Relaxed crystal structures

Bi2ScS4Cl (C2/m), relaxed in r2SCAN+D3:
{"group": "C2/m", "cell": {"a": 12.335, "b": 3.85, "c": 8.548, "beta": 115.65}, "sites": [["Bi", "4i", 0.2078, 0, 0.7257], ["Sc", "2a", 0, 0, 0], ["S", "4i", 0.1588, 0, 0.317], ["S", "4i", 0.3797, 0, 0.0563], ["Cl", "2d", 0, 0.5, 0.5]]}

BiSCl (Pnma), relaxed in r2SCAN+D3:
{"group": "Pnma", "cell": {"a": 7.819, "b": 3.99, "c": 9.926}, "sites": [["Bi", "4c", 0.1382, 0.25, 0.1342], ["S", "4c", 0.8224, 0.25, 0.0482], ["Cl", "4c", 0.5179, 0.25, 0.8082]]}

BiCdS2Cl (Pnma), relaxed in r2SCAN+D3:
{"group": "Pnma", "cell": {"a": 9.491, "b": 3.969, "c": 12.527}, "sites": [["Cd", "4c", -0.0034, 0.25, 0.2375], ["Bi", "4c", 0.1974, 0.25, 0.5256], ["S", "4c", 0.252, 0.25, 0.1685], ["S", "4c", 0.0525, 0.75, 0.3883], ["Cl", "4c", 0.428, 0.75, 0.3948]]}

BiHgS2Cl (Pnma), relaxed in r2SCAN+D3:
{"group": "Pnma", "cell": {"a": 8.73, "b": 4.082, "c": 13.462}, "sites": [["Hg", "4c", 0.0063, 0.25, 0.2413], ["Bi", "4c", 0.2057, 0.25, 0.5195], ["S", "4c", 0.2632, 0.25, 0.1677], ["S", "4c", 0.0707, 0.75, 0.4041], ["Cl", "4c", 0.4406, 0.75, 0.4013]]}

LuBi2Se4Cl (C2/m), relaxed in r2SCAN+D3:
{"group": "C2/m", "cell": {"a": 13.225, "b": 4.005, "c": 9.563, "beta": 119.73}, "sites": [["Bi", "4i", 0.2026, 0, 0.7397], ["Lu", "2a", 0, 0, 0], ["Se", "4i", 0.1774, 0, 0.3181], ["Se", "4i", 0.3816, 0, 0.0634], ["Cl", "2d", 0, 0.5, 0.5]]}

BiAuSCl2 (Cmcm), relaxed in r2SCAN+D3:
{"group": "Cmcm", "cell": {"a": 4.076, "b": 14.186, "c": 8.299}, "sites": [["Au", "4a", 0, 0, 0], ["Bi", "4c", 0, 0.2899, 0.25], ["S", "4c", 0, 0.9223, 0.25], ["Cl", "8f", 0, 0.6655, 0.0689]]}

BiAuSeCl2 (Cmcm), relaxed in r2SCAN+D3:
{"group": "Cmcm", "cell": {"a": 4.167, "b": 14.553, "c": 8.43}, "sites": [["Bi", "4c", 0, 0.2815, 0.25], ["Au", "4a", 0, 0, 0], ["Se", "4c", 0, 0.9167, 0.25], ["Cl", "8f", 0, 0.3319, 0.5662]]}

BiSeCl (Pnma), relaxed in r2SCAN+D3:
{"group": "Pnma", "cell": {"a": 7.162, "b": 4.021, "c": 11.679}, "sites": [["Bi", "4c", 0.1338, 0.25, 0.1259], ["Se", "4c", 0.7785, 0.25, 0.035], ["Cl", "4c", 0.5427, 0.25, 0.7732]]}

Bi2Se2ICl (P21/m), relaxed in r2SCAN+D3:
{"group": "P2_1/m", "cell": {"a": 8.452, "b": 4.134, "c": 10.801, "beta": 86.8}, "sites": [["Bi", "2e", 0.1149, 0.25, 0.1323], ["Bi", "2e", 0.6268, 0.25, 0.366], ["Se", "2e", 0.8193, 0.25, 0.0444], ["Se", "2e", 0.3201, 0.25, 0.4598], ["Cl", "2e", 0.0305, 0.25, 0.7077], ["I", "2e", 0.5283, 0.25, 0.821]]}

BiCdSe2Cl (Pnma), relaxed in r2SCAN+D3:
{"group": "Pnma", "cell": {"a": 9.937, "b": 4.077, "c": 12.806}, "sites": [["Cd", "4c", -0.0166, 0.25, 0.227], ["Bi", "4c", 0.1935, 0.25, 0.524], ["Se", "4c", 0.2445, 0.25, 0.1703], ["Se", "4c", 0.0514, 0.75, 0.3824], ["Cl", "4c", 0.4221, 0.75, 0.3972]]}
